Relaxed structures from a DFT study of these cases:
- the reaction N-H* + hexyne → N-(hexyne·H)* (hexyne = 3-hexyne) on β-Si3N4(0001) with 6.0 OH and 6.0 NH per nm²
- the reaction O-H* + hexyne → O-(hexyne·H)* (hexyne = 3-hexyne) on β-Si3N4(0001) with 6.0 OH and 6.0 NH per nm²
- 3-hexyne adsorbed on β-Si3N4(0001) with 6.0 OH and 6.0 NH per nm²

They can include metastable forms and reference structures, such as a clean host or a free molecule. Learned potentials proposed many of the starting structures, and made any amorphous part.

A slab (C6H46N60O9Si45), relaxed in r2SCAN+rVV10 with the first 60 atoms held:
166
Lattice="13.1581 0 0 -6.5791 11.3953 0 0 0 30" pbc="T T F"
H 10.907 0.976 6
H 6.859 1.361 6
H 1.971 1.461 6
H 4.328 4.775 6
H 0.28 5.159 6
H 8.55 5.26 6
H -2.251 8.573 6
H 6.859 8.958 6
H 1.971 9.058 6
H 4.546 1.866 6.36
H -0.657 2.727 6.36
H 9.269 3.005 6.359
H -2.033 5.664 6.36
H 5.922 6.525 6.36
H 2.689 6.803 6.359
H 4.546 9.463 6.36
H -0.657 10.323 6.36
H -3.89 10.602 6.359
N 8.772 0 7.197
Si 10.487 0.212 7.197
Si 7.731 1.379 7.197
Si 1.52 2.207 7.197
N -0.203 2.392 7.197
N 4.609 2.426 7.197
N 8.752 2.779 7.197
N 2.193 3.798 7.197
Si 3.908 4.011 7.197
Si 1.152 5.177 7.197
Si 8.099 6.006 7.197
N -1.97 6.225 7.197
N 6.376 6.191 7.197
N 2.173 6.577 7.197
N -4.386 7.597 7.197
Si -2.672 7.809 7.197
Si 7.731 8.975 7.197
Si 1.52 9.804 7.197
N -0.203 9.989 7.197
N 4.609 10.023 7.197
N -4.406 10.375 7.197
N 4.386 0 8.649
N 10.985 1.02 8.649
N 1.97 1.372 8.649
N 6.783 1.406 8.649
Si 5.059 1.591 8.649
Si -1.152 2.42 8.649
Si 9.251 3.586 8.649
N -2.193 3.799 8.649
N 4.406 4.818 8.649
N 0.203 5.205 8.649
N 8.549 5.171 8.649
Si -1.52 5.389 8.649
Si 5.427 6.218 8.649
Si 2.672 7.384 8.649
N 4.386 7.597 8.649
N -2.173 8.617 8.649
N 1.97 8.969 8.649
N 6.782 9.003 8.649
Si 5.059 9.188 8.649
Si -1.152 10.017 8.649
Si -3.908 11.183 8.649
N 8.768 0.006 10.115
Si 10.485 0.204 10.102
Si 7.746 1.405 10.095
Si 1.513 2.211 10.09
N -0.216 2.392 10.101
N 4.622 2.414 10.095
N 8.763 2.809 10.143
N 2.193 3.802 10.111
Si 3.912 3.996 10.094
Si 1.153 5.183 10.099
Si 8.089 5.994 10.118
N -1.973 6.208 10.102
N 6.361 6.185 10.097
N 2.17 6.588 10.093
N 8.766 7.589 10.112
Si -2.673 7.799 10.09
Si 7.742 8.987 10.094
Si 1.506 9.811 10.091
N -0.216 9.997 10.091
N 4.605 10.011 10.089
N -4.389 10.387 10.096
N 2.012 1.399 11.523
N 6.813 1.449 11.542
N 4.415 4.789 11.545
Si 5.399 6.208 11.544
Si 2.652 7.403 11.548
N -2.193 8.627 11.521
N 1.94 8.974 11.539
N 6.789 9.05 11.535
Si 5.069 9.171 11.538
Si -1.16 9.999 11.549
Si -3.89 11.212 11.546
N 10.968 0.995 11.57
Si 5.087 1.593 11.555
Si -1.166 2.396 11.56
N 10.956 3.787 11.626
N 0.209 5.191 11.556
N 8.515 5.184 11.614
Si -1.518 5.379 11.566
N 4.369 7.591 11.62
N 4.408 0.006 11.654
Si 9.236 3.605 11.651
N -0.151 2.355 12.935
N -2.015 6.272 12.938
N 6.373 6.277 12.946
N 2.167 6.527 12.95
N 4.538 9.99 12.94
Si 10.479 0.172 13.022
Si 7.713 1.344 13.019
Si 1.539 2.209 12.988
N 4.563 2.44 12.969
Si 3.893 4.023 13.01
Si 1.15 5.148 13.007
Si 8.069 6.099 13.036
Si -2.692 7.834 12.985
Si 7.724 9.011 12.997
Si 1.53 9.804 13.006
N -0.172 9.984 12.958
N -4.401 10.381 12.965
N 8.733 2.758 13.145
N 2.195 3.791 13.137
N -4.39 7.664 13.071
N 2.188 11.392 13.139
H 4.041 1.82 13.59
H 2.929 6.455 13.623
H 6.042 6.973 13.612
H 4.1 9.365 13.613
H -3.628 10.258 13.619
H -0.47 10.713 13.608
H -0.615 1.9 13.721
H -1.543 5.964 13.784
H -1.997 3.647 13.906
H 5.879 1.793 14.096
H 1.863 0.441 14.22
O 6.61 1.154 14.212
H 5.269 5.196 14.25
H -1.307 8.974 14.23
O 2.028 1.395 14.318
O 4.35 4.886 14.318
O 0.198 5.255 14.343
H 1.825 8.042 14.268
O -2.224 8.665 14.312
O 2.05 8.984 14.32
O 6.764 8.973 14.317
H 6.039 9.616 14.263
O 11.135 0.793 14.378
C 9.223 3.075 14.474
O 8.271 5.45 14.505
H 10.706 1.605 14.722
C 10.475 3.518 14.729
H 9.175 5.389 14.824
H 0.253 4.501 14.937
H 7.249 2.967 15.311
C 8.276 2.904 15.649
H -0.202 2.91 15.8
H 8.458 0.728 15.855
H -1.768 4.967 15.989
C -2.136 3.935 16.068
H 8.408 3.763 16.305
C 8.513 1.63 16.464
C -0.98 3.051 16.557
H 11.83 2.047 16.805
H 10.253 3.948 16.839
H 9.494 1.652 16.942
H 7.76 1.545 17.25
H -0.511 3.477 17.446

A slab (C6H46N60O9Si45), relaxed in r2SCAN+rVV10 with the first 60 atoms held:
166
Lattice="13.1581 0 0 -6.5791 11.3953 0 0 0 30" pbc="T T F"
H 10.907 0.976 6
H 6.859 1.361 6
H 1.971 1.461 6
H 4.328 4.775 6
H 0.28 5.159 6
H 8.55 5.26 6
H -2.251 8.573 6
H 6.859 8.958 6
H 1.971 9.058 6
H 4.546 1.866 6.36
H -0.657 2.727 6.36
H 9.268 3.005 6.359
H -2.033 5.664 6.36
H 5.922 6.525 6.36
H 2.69 6.803 6.359
H 4.546 9.463 6.36
H -0.657 10.323 6.36
H -3.89 10.602 6.359
N 8.772 0 7.197
Si 10.487 0.212 7.197
Si 7.731 1.378 7.197
Si 1.52 2.207 7.197
N -0.203 2.392 7.197
N 4.609 2.426 7.197
N 8.752 2.779 7.197
N 2.193 3.798 7.197
Si 3.908 4.011 7.197
Si 1.152 5.177 7.197
Si 8.099 6.006 7.197
N -1.97 6.225 7.197
N 6.376 6.19 7.197
N 2.173 6.577 7.197
N -4.386 7.597 7.197
Si -2.672 7.809 7.197
Si 7.731 8.975 7.197
Si 1.52 9.804 7.197
N -0.203 9.989 7.197
N 4.609 10.023 7.197
N -4.406 10.375 7.197
N 4.386 0 8.649
N 10.985 1.02 8.649
N 1.97 1.372 8.649
N 6.782 1.406 8.649
Si 5.059 1.591 8.649
Si -1.152 2.42 8.649
Si 9.251 3.586 8.649
N -2.193 3.798 8.649
N 4.406 4.818 8.649
N 0.203 5.205 8.649
N 8.549 5.171 8.649
Si -1.52 5.39 8.649
Si 5.427 6.218 8.649
Si 2.672 7.384 8.649
N 4.386 7.597 8.649
N -2.173 8.617 8.649
N 1.97 8.969 8.649
N 6.782 9.003 8.649
Si 5.059 9.188 8.649
Si -1.152 10.017 8.649
Si -3.908 11.183 8.649
Si 10.495 0.198 10.096
Si 7.739 1.385 10.102
Si 1.503 2.208 10.101
N -0.221 2.401 10.099
N 4.618 2.413 10.101
N 8.759 2.792 10.103
N 2.189 3.797 10.118
Si 3.909 3.999 10.094
Si 1.159 5.188 10.098
Si 8.085 6.009 10.1
N -1.969 6.206 10.099
N 6.359 6.195 10.1
N 2.182 6.591 10.098
N -4.386 7.598 10.119
Si -2.665 7.797 10.097
Si 7.743 8.99 10.096
Si 1.506 9.806 10.096
N -0.219 9.993 10.098
N 4.614 10.004 10.098
N -4.391 10.39 10.102
N 2.197 11.394 10.119
N 11.005 0.992 11.545
N 4.388 4.815 11.535
N 0.214 5.23 11.548
N -2.16 8.593 11.548
N 1.946 8.972 11.547
N 6.801 9.024 11.547
N 1.941 1.377 11.553
N 6.801 1.397 11.558
Si 5.079 1.596 11.569
Si -1.163 2.409 11.563
Si 9.236 3.603 11.571
N 8.522 5.177 11.555
Si -1.507 5.385 11.562
Si 5.41 6.202 11.559
Si 2.665 7.401 11.56
Si 5.082 9.18 11.558
Si -1.163 10.006 11.561
Si -3.909 11.208 11.567
N 4.39 0.003 11.661
N 10.959 3.798 11.667
N 4.387 7.596 11.661
N 4.579 2.489 12.928
Si 10.484 0.214 13.004
Si 7.735 1.353 13.013
Si 1.547 2.218 13.026
N -0.165 2.426 12.968
N 8.745 2.73 12.97
Si 3.878 4.028 13.001
Si 1.144 5.165 13.015
Si 8.112 6.016 13.02
N -2.016 6.243 12.969
N 6.406 6.21 12.974
N 2.171 6.54 12.97
Si -2.691 7.821 13.011
Si 7.733 8.96 13.012
Si 1.543 9.813 13.012
N -0.162 10.015 12.967
N 4.575 10.03 12.966
N -4.401 10.335 12.971
N 2.182 3.809 13.145
N -4.388 7.6 13.131
N 2.211 11.39 13.138
H -0.466 3.147 13.624
H -2.482 5.625 13.633
H 2.947 6.432 13.624
H 6.108 6.94 13.622
H 4.097 9.411 13.62
H -3.637 10.255 13.641
H -0.475 10.716 13.637
H 9.484 2.7 13.669
H 4.584 1.952 13.787
H 11.878 1.41 14.177
H 5.237 5.238 14.203
H -0.571 5.768 14.233
H 1.876 8.032 14.232
H -1.311 8.99 14.237
H 6.017 9.548 14.23
H 1.841 0.445 14.268
O 10.976 1.063 14.307
O 6.716 1.299 14.3
O 2.017 1.395 14.35
O 4.323 4.918 14.3
O 0.165 5.138 14.322
O -2.229 8.685 14.318
O 6.75 8.915 14.317
O 2.06 8.982 14.32
O 8.658 5.259 14.358
H 8.367 4.355 14.535
H 7.133 1.529 15.147
H 10.845 3.616 15.159
H 5.672 3.423 15.712
C 11.015 3.602 16.237
H 6.621 5.714 16.244
H -1.093 3.359 16.407
H 10.331 1.577 16.524
H -2.335 4.607 16.614
C 8.691 2.861 16.744
C 7.522 3.166 16.674
C 6.145 3.636 16.675
C 10.107 2.572 16.915
H 5.009 5.458 16.939
C 6.049 5.137 16.973
H 5.575 3.072 17.42
H 10.321 2.547 17.988
H 6.458 5.359 17.959
